Computed properties of SrHg2P2 (P-3m1)

This crystal was modelled from RaCd2P2 (P-3m1; itself a constructed crystal) by replacing Cd by Hg, then replacing Ra by Sr.

Structure relaxed by r2SCAN in the program VASP. Also run on that structure: MGGAC (VASP). Relaxed separately: PBEsol (VASP) and the machine-learned potential PET-MAD-S 1.6.

Computing times, on virtual CPUs of a shared Intel Xeon server
Method | k-points | One run
r2SCAN (VASP) | 9×9×5 | 2.3 min on 1 CPU
PBEsol (VASP) | 9×9×5 | 79 s on 1 CPU
r2SCAN+rVV10 (VASP) | 9×9×5 | 5.9 min on 1 CPU
MGGAC (VASP) | 9×9×5 | 2.8 min on 1 CPU
HSE06 (VASP) | 8×8×4 | 3.5 min on 16 CPUs
PET-MAD-S 1.6 | n/a | under 1 s on 1 CPU
One run is the wall time to compute the 5-atom cell from scratch, at fixed geometry with those k-points, plus any analysis of its bands, orbitals and charges, which differs between methods. HSE06 (VASP) takes its exact exchange from every second k-point along each axis.

Spin-orbit coupling is left out of the properties listed below, though the crystal holds Hg. The formation energy's elemental references include orthorhombic P. MGGAC is a meta-GGA whose exchange comes from a model hole and depends on the kinetic energy density alone. The density of states is a broadened average over interpolated bands, and can be 20% or more from the value at the Fermi level itself.

data_SrHg2P2
_symmetry_space_group_name_H-M 'P-3m1'
_symmetry_Int_Tables_number 164
_cell_length_a 4.373
_cell_length_b 4.373
_cell_length_c 7.358
_cell_angle_alpha 90
_cell_angle_beta 90
_cell_angle_gamma 120
loop_
_atom_site_label
_atom_site_fract_x
_atom_site_fract_y
_atom_site_fract_z
P1 0.6667 0.3333 0.2548
Hg1 0.3333 0.6667 0.3413
Sr1 0 0 0

Band gap (eV): r2SCAN gives 0.00, PBEsol gives 0.00, MGGAC gives 0.32
Formation energy (eV/atom): r2SCAN gives −0.451, PBEsol gives −0.417, PET-MAD-S 1.6 gives −0.437
Volume per atom (Å³): r2SCAN gives 24.37, PBEsol gives 23.48, PET-MAD-S 1.6 gives 24.32
Bulk modulus (GPa): PBEsol gives 60, PET-MAD-S 1.6 gives 54
Density of states at E_F (states/eV per atom): r2SCAN gives 0.04, PBEsol gives 0.05
Shear modulus (GPa): PBEsol gives 24, PET-MAD-S 1.6 gives 25
Debye temperature from elasticity (K): PBEsol gives 203, PET-MAD-S 1.6 gives 209

It has no band gap in r2SCAN, and the states at the Fermi level are mainly P p and Hg d. It has none in HSE06 either.

At 0 K, PBEsol finds no imaginary vibration at the zone centre.